Relaxed crystal structures

Y2SiTe4 (R-3m), relaxed in r2SCAN+D4:
{"group": "R-3m", "cell": {"a": 4.32, "c": 42.04}, "sites": [["Si", "3a", 0, 0, 0], ["Y", "6c", 0, 0, 0.4214], ["Te", "6c", 0, 0, 0.1261], ["Te", "6c", 0, 0, 0.2941]]}

Y3SiTe6 (C2/m), relaxed in r2SCAN+D4:
{"group": "C2/m", "cell": {"a": 7.518, "b": 13.039, "c": 14.629, "beta": 99.89}, "sites": [["Si", "4i", 0.0276, 0, 0.0818], ["Te", "4i", 0.7202, 0, 0.1264], ["Te", "8j", 0.2036, 0.1609, 0.1263], ["Y", "4i", 0.4197, 0, 0.2716], ["Y", "8j", 0.9267, 0.1642, 0.2716], ["Te", "4i", 0.129, 0, 0.3851], ["Te", "8j", 0.1268, 0.3332, 0.3793]]}

AlSiTe (R-3m), relaxed in r2SCAN+D4:
{"group": "R-3m", "cell": {"a": 3.994, "c": 35.536}, "sites": [["Te", "6c", 0, 0, 0.115], ["Al", "6c", 0, 0, 0.2547], ["Si", "6c", 0, 0, 0.323]]}

Th2SiTe2 (P-3m1), relaxed in r2SCAN+D4:
{"group": "P-3m1", "cell": {"a": 4.393, "c": 10.559}, "sites": [["Si", "1a", 0, 0, 0], ["Th", "2d", "1/3", "2/3", 0.1653], ["Te", "2d", "1/3", "2/3", 0.6634]]}

Al2GeSiTe2 (P-3m1), relaxed in r2SCAN+D4:
{"group": "P-3m1", "cell": {"a": 4.024, "c": 23.781}, "sites": [["Te", "2d", "1/3", "2/3", 0.0778], ["Al", "2c", 0, 0, 0.1314], ["Si", "2c", 0, 0, 0.2333], ["Ge", "2d", "1/3", "2/3", 0.7341], ["Al", "2d", "1/3", "2/3", 0.6309], ["Te", "2d", "1/3", "2/3", 0.4228]]}

Al5SbSi2Te4 (C2/m), relaxed in r2SCAN+D4:
{"group": "C2/m", "cell": {"a": 14.254, "b": 8.22, "c": 12.217, "beta": 101.37}, "sites": [["Sb", "4i", 0.84, 0, 0.0317], ["Al", "4i", 0.3514, 0, 0.0344], ["Si", "8j", 0.0824, 0.2557, 0.0378], ["Al", "4i", 0.877, 0, 0.2524], ["Al", "4i", 0.3765, 0, 0.2437], ["Al", "8j", 0.1201, 0.2497, 0.2413], ["Te", "4i", 0.06, 0, 0.3515], ["Te", "4i", 0.5606, 0, 0.35], ["Te", "8j", 0.3048, 0.2494, 0.3445]]}

BiAl5Si2Te4 (C2/m), relaxed in r2SCAN+D4:
{"group": "C2/m", "cell": {"a": 14.356, "b": 8.264, "c": 12.257, "beta": 101.44}, "sites": [["Bi", "4i", 0.8356, 0, 0.0301], ["Al", "4i", 0.3589, 0, 0.0372], ["Si", "8j", 0.0809, 0.258, 0.0398], ["Al", "4i", 0.8772, 0, 0.2558], ["Al", "4i", 0.3781, 0, 0.2456], ["Al", "8j", 0.1193, 0.2514, 0.2427], ["Te", "4i", 0.0602, 0, 0.3515], ["Te", "4i", 0.5613, 0, 0.3534], ["Te", "8j", 0.304, 0.2482, 0.3441]]}

Al4SbSiTe3 (C2/m), relaxed in r2SCAN+D4:
{"group": "C2/m", "cell": {"a": 7.169, "b": 12.429, "c": 24.098, "beta": 89.92}, "sites": [["Te", "4i", 0.3258, 0, 0.076], ["Te", "8j", 0.3362, 0.3337, 0.0756], ["Al", "4i", -0.0056, 0, 0.1306], ["Al", "8j", 0.0015, 0.3352, 0.124], ["Si", "4i", 0.9888, 0, 0.2305], ["Sb", "8j", 0.0016, 0.336, 0.2325], ["Si", "4i", 0.6881, 0, 0.268], ["Al", "8j", 0.1518, 0.1536, 0.2701], ["Al", "4i", 0.6696, 0, 0.3713], ["Al", "8j", 0.6658, 0.3342, 0.3747], ["Te", "4i", 0.3412, 0, 0.4243], ["Te", "8j", 0.3291, 0.3354, 0.4247]]}

Al4SbSiTe3 (P3m1), relaxed in r2SCAN+D4:
{"group": "P3m1", "cell": {"a": 4.124, "c": 36.355}, "sites": [["Te", "1a", 0, 0, 0], ["Al", "1b", "1/3", "2/3", 0.0336], ["Si", "1b", "1/3", "2/3", 0.1004], ["Si", "1c", "2/3", "1/3", 0.1195], ["Al", "1c", "2/3", "1/3", 0.1863], ["Te", "1a", 0, 0, 0.2199], ["Te", "1c", "2/3", "1/3", 0.3207], ["Al", "1a", 0, 0, 0.3549], ["Al", "1a", 0, 0, 0.4253], ["Te", "1c", "2/3", "1/3", 0.4594], ["Te", "1a", 0, 0, 0.5602], ["Al", "1c", "2/3", "1/3", 0.5939], ["Sb", "1c", "2/3", "1/3", 0.6651], ["Al", "1b", "1/3", "2/3", 0.6946], ["Al", "1b", "1/3", "2/3", 0.7653], ["Sb", "1a", 0, 0, 0.7948], ["Al", "1a", 0, 0, 0.866], ["Te", "1c", "2/3", "1/3", 0.8997]]}

Al4SbSiTe3 (C2/m), relaxed in r2SCAN+D4:
{"group": "C2/m", "cell": {"a": 21.55, "b": 4.12, "c": 24.161, "beta": 89.98}, "sites": [["Te", "4i", 0.1095, 0, 0.0748], ["Te", "4i", 0.448, 0, 0.0788], ["Te", "4i", 0.7774, 0, 0.0735], ["Al", "4i", 0.0013, 0, 0.1328], ["Al", "4i", 0.3347, 0, 0.1225], ["Al", "4i", 0.6661, 0, 0.1231], ["Si", "4i", 0.0034, 0, 0.2333], ["Sb", "4i", 0.3358, 0, 0.2291], ["Sb", "4i", 0.6637, 0, 0.2315], ["Si", "4i", 0.5498, 0, 0.2658], ["Al", "4i", 0.2241, 0, 0.2728], ["Al", "4i", 0.8971, 0, 0.2692], ["Al", "4i", 0.5545, 0, 0.3682], ["Al", "4i", 0.2259, 0, 0.3773], ["Al", "4i", 0.8896, 0, 0.3743], ["Te", "4i", 0.1098, 0, 0.4189], ["Te", "4i", 0.4474, 0, 0.4243], ["Te", "4i", 0.7803, 0, 0.4292]]}
